Relaxed crystal structures

Er2SiO4Se (Pbcm), relaxed in r2SCAN:
{"group": "Pbcm", "cell": {"a": 5.947, "b": 6.857, "c": 10.689}, "sites": [["Er", "4c", 0.1079, 0.25, 0], ["Er", "4d", 0.3679, 0.5273, 0.25], ["Si", "4c", 0.6126, 0.25, 0], ["O", "8e", 0.2227, 0.5674, 0.0317], ["O", "8e", 0.4445, 0.2414, 0.6212], ["Se", "4d", 0.0752, 0.871, 0.25]]}

Er2O2(SO4) (C2/c), relaxed in r2SCAN:
{"group": "C2/c", "cell": {"a": 13.178, "b": 4.119, "c": 7.929, "beta": 108.15}, "sites": [["Er", "8f", 0.1723, 0.4898, 0.0848], ["S", "4e", 0, 0.055, 0.25], ["O", "8f", 0.2449, 0.9793, 0.1229], ["O", "8f", 0.9999, 0.2693, 0.0989], ["O", "8f", 0.0962, 0.8529, 0.2995]]}

KErO2 (R-3m), relaxed in r2SCAN:
{"group": "R-3m", "cell": {"a": 3.408, "c": 18.542}, "sites": [["K", "3a", 0, 0, 0], ["Er", "3b", 0, 0, 0.5], ["O", "6c", 0, 0, 0.2282]]}

Li5ErO4 (P2/c), relaxed in r2SCAN:
{"group": "P2/c", "cell": {"a": 5.305, "b": 6.4, "c": 5.579, "beta": 89.89}, "sites": [["Er", "2e", 0, 0.1402, 0.25], ["Li", "2e", 0, 0.6132, 0.25], ["O", "4g", 0.2467, 0.1171, 0.5779], ["O", "4g", 0.2534, 0.6282, 0.5906], ["Li", "4g", 0.6188, 0.1372, 0.5875], ["Li", "4g", 0.6328, 0.61, 0.5798]]}

NaErO2 (R-3m), relaxed in r2SCAN:
{"group": "R-3m", "cell": {"a": 3.355, "c": 16.442}, "sites": [["Na", "3a", 0, 0, 0], ["Er", "3b", 0, 0, 0.5], ["O", "6c", 0, 0, 0.2371]]}

NaErO2 (C2/c), relaxed in r2SCAN:
{"group": "C2/c", "cell": {"a": 6.564, "b": 13.033, "c": 5.845, "beta": 122.92}, "sites": [["Na", "4e", 0, 0.0557, 0.25], ["Na", "4e", 0, 0.8198, 0.25], ["Er", "4e", 0, 0.3067, 0.25], ["Er", "4e", 0, 0.5672, 0.25], ["O", "8f", 0.2055, 0.4365, 0.2082], ["O", "8f", 0.2296, 0.3119, 0.7099]]}

NaLi2ErO3 (P21/c), relaxed in r2SCAN:
{"group": "P2_1/c", "cell": {"a": 8.237, "b": 6.519, "c": 5.778, "beta": 101.69}, "sites": [["Er", "4e", 0.1696, 0.3839, 0.6485], ["Na", "4e", 0.1641, 0.8723, 0.635], ["O", "4e", 0.0151, 0.3744, 0.2837], ["O", "4e", 0.3296, 0.3612, 0.0171], ["O", "4e", 0.3459, 0.8872, 0.0624], ["Li", "4e", 0.5799, 0.3533, 0.0864], ["Li", "4e", 0.582, 0.8988, 0.1328]]}

Na3Li8Er3O10 (C2/c), relaxed in r2SCAN:
{"group": "C2/c", "cell": {"a": 27.039, "b": 6.538, "c": 5.744, "beta": 96.95}, "sites": [["Er", "4e", 0, 0.1378, 0.25], ["Na", "4e", 0, 0.6196, 0.25], ["O", "8f", 0.0487, 0.1115, 0.5982], ["O", "8f", 0.0529, 0.6369, 0.6367], ["Li", "8f", 0.0751, 0.1452, 0.9377], ["Li", "8f", 0.0756, 0.6058, 0.9843], ["Li", "8f", 0.1239, 0.1034, 0.6375], ["Li", "8f", 0.1241, 0.6478, 0.6811], ["O", "8f", 0.1462, 0.1373, 0.9801], ["O", "8f", 0.1507, 0.6109, 0.0214], ["Er", "8f", 0.1991, 0.6341, 0.3716], ["Na", "8f", 0.2005, 0.1223, 0.3836], ["O", "8f", 0.2456, 0.6243, 0.7191]]}
